Relaxed structures from a DFT study of Al on Si's site next to a vacancy of N in Si2N2O (Cmc21)

They can include metastable forms, forms that only their symmetry keeps from distorting, and reference structures, such as a clean host or a free molecule. Many lattices were held, and may come from another functional. Learned potentials proposed many of the starting structures, and made any amorphous part.

A supercell with the defect (1 Al, 63 N, 32 O and 63 Si atoms, charge -1, net moment 1 μB), relaxed in HSE06:
159
Lattice="4.4423 8.2515 -9.7118 -4.4423 -8.2515 -9.7118 -13.327 -2.7505 0" pbc="T T T"
N -1.931 -0.699 -18.671
Si -11.742 -3.57 -16.996
Si -10.435 -0.815 -17
Si -7.278 -0.755 -17.029
Si -1.566 -0.831 -16.996
O -13.316 -3.885 -16.754
O -8.853 -1.111 -16.8
N -6.386 -2.029 -16.256
N -11.353 -2.063 -16.244
N -2.485 -2.076 -16.241
N -6.927 0.735 -16.244
N -1.949 0.67 -16.238
Si -10.462 -4.681 -14.579
Si -7.318 -4.661 -14.571
Si -11.751 -1.929 -14.572
Si -6.018 -1.906 -14.579
Si -2.866 -1.919 -14.57
Si -10.454 0.821 -14.561
Si -1.572 0.825 -14.57
Si -7.304 0.851 -14.575
O -8.89 -4.34 -14.343
O -4.44 -1.603 -14.336
O -8.884 1.147 -14.32
O 0.001 1.156 -14.347
N -10.801 -6.218 -13.88
N -11.397 -3.441 -13.834
N -6.395 -3.417 -13.819
N -2.489 -3.423 -13.81
N -10.834 -0.687 -13.807
N -6.927 -0.662 -13.817
N -1.949 -0.678 -13.81
N -6.4 2.087 -13.789
N -2.496 2.064 -13.808
Si -10.468 -6.341 -12.191
Si -7.328 -6.332 -12.14
Si -11.734 -3.617 -12.141
Si -6.023 -3.586 -12.143
Si -2.867 -3.574 -12.137
Si -10.466 -0.855 -12.13
Si -7.311 -0.827 -12.147
Si -1.569 -0.824 -12.137
Si -6.024 1.928 -12.127
Si -2.874 1.924 -12.137
Si -1.568 4.671 -12.145
Si 1.579 4.661 -12.137
O -8.891 -6.701 -11.931
O -13.33 -3.881 -11.906
O -4.443 -3.9 -11.91
O -8.882 -1.147 -11.911
O -4.449 1.616 -11.889
O 0.004 4.352 -11.901
N -11.409 -7.6 -11.48
N -10.835 -4.866 -11.467
N -15.263 -7.563 -11.381
N -6.944 -4.828 -11.384
N -11.371 -2.1 -11.377
N -6.386 -2.071 -11.394
N -2.494 -2.067 -11.379
N -10.838 0.661 -11.381
N -6.941 0.678 -11.381
N -1.967 0.678 -11.378
N -6.399 3.436 -11.372
N -2.492 3.433 -11.385
N 1.96 6.169 -11.386
Si -11.709 -7.303 -9.795
Si -16.184 -10.164 -9.702
Si -14.877 -7.407 -9.71
Si -6.001 -7.436 -9.711
Si -7.335 -4.702 -9.7
Si -11.765 -1.989 -9.695
Si -6.016 -1.939 -9.719
Si -2.864 -1.914 -9.706
Si -10.47 0.793 -9.707
Si -7.321 0.816 -9.712
Si -1.569 0.841 -9.711
Si -6.017 3.577 -9.706
Si -2.866 3.597 -9.714
Si 1.585 6.314 -9.716
Si -1.572 6.372 -9.731
Al -10.547 -4.89 -9.632
O -13.307 -7.083 -9.468
O -4.43 -7.117 -9.466
O -4.442 -1.604 -9.473
O -8.895 1.125 -9.468
O -0.006 1.19 -9.507
O -4.444 3.895 -9.474
O 0.013 6.641 -9.493
O -8.878 -4.507 -9.391
N -15.266 -8.916 -8.956
N -11.314 -8.832 -8.986
N -6.383 -3.448 -8.971
N -2.484 -3.421 -8.951
N -10.841 -0.713 -8.952
N -6.943 -0.696 -8.967
N -6.4 2.066 -8.963
N -2.489 2.091 -8.955
N -6.925 4.829 -8.954
N 1.946 4.804 -8.958
N -1.97 4.865 -8.964
N -6.893 -6.201 -8.943
N -11.496 -3.474 -8.909
N -1.945 -0.667 -8.944
Si -7.31 -6.334 -7.285
Si -10.443 -6.239 -7.306
Si -11.791 -3.563 -7.253
Si -6.013 -3.594 -7.301
Si -2.868 -3.578 -7.283
Si -10.471 -0.84 -7.28
Si -7.321 -0.846 -7.298
Si -1.587 -0.816 -7.265
Si -6.022 1.918 -7.292
Si -2.873 1.943 -7.286
Si -1.585 4.708 -7.293
Si 1.569 4.67 -7.287
O -4.439 -3.914 -7.053
O -4.446 1.611 -7.058
O -0.012 4.374 -7.056
O -8.876 -6.648 -7.006
O -8.893 -1.156 -7.04
O -13.362 -3.884 -6.939
N -6.945 0.666 -6.558
N -15.268 -7.566 -6.523
N -10.863 -4.778 -6.462
N -6.928 -4.829 -6.525
N -6.386 -2.085 -6.549
N -2.52 -2.064 -6.527
N -11.403 -2.05 -6.501
N -10.841 0.679 -6.53
N -1.966 0.697 -6.521
N -6.388 3.43 -6.545
N -2.501 3.455 -6.535
Si -7.312 -4.682 -4.857
Si -6.02 -1.942 -4.877
Si -2.878 -1.927 -4.852
Si -10.46 0.833 -4.859
Si -7.313 0.808 -4.885
Si -1.586 0.835 -4.85
Si -10.462 -4.652 -4.819
Si -11.766 -1.91 -4.837
O -8.879 -4.354 -4.591
O -4.452 -1.612 -4.614
O -8.884 1.144 -4.635
O -0.015 1.148 -4.59
N -11.371 -3.403 -4.065
N -6.381 -3.444 -4.107
N -2.494 -3.435 -4.098
N -10.85 -0.661 -4.089
N -6.969 -0.716 -4.147
N -1.963 -0.678 -4.098
N -2.501 2.083 -4.102
Si -7.33 -0.854 -2.47
Si -11.759 -3.566 -2.408
Si -10.462 -0.824 -2.425
Si -1.578 -0.827 -2.428
O -13.332 -3.895 -2.184
O -8.898 -1.19 -2.21
N -11.385 -2.058 -1.66
N -6.391 -2.071 -1.689
N -1.947 0.678 -1.671
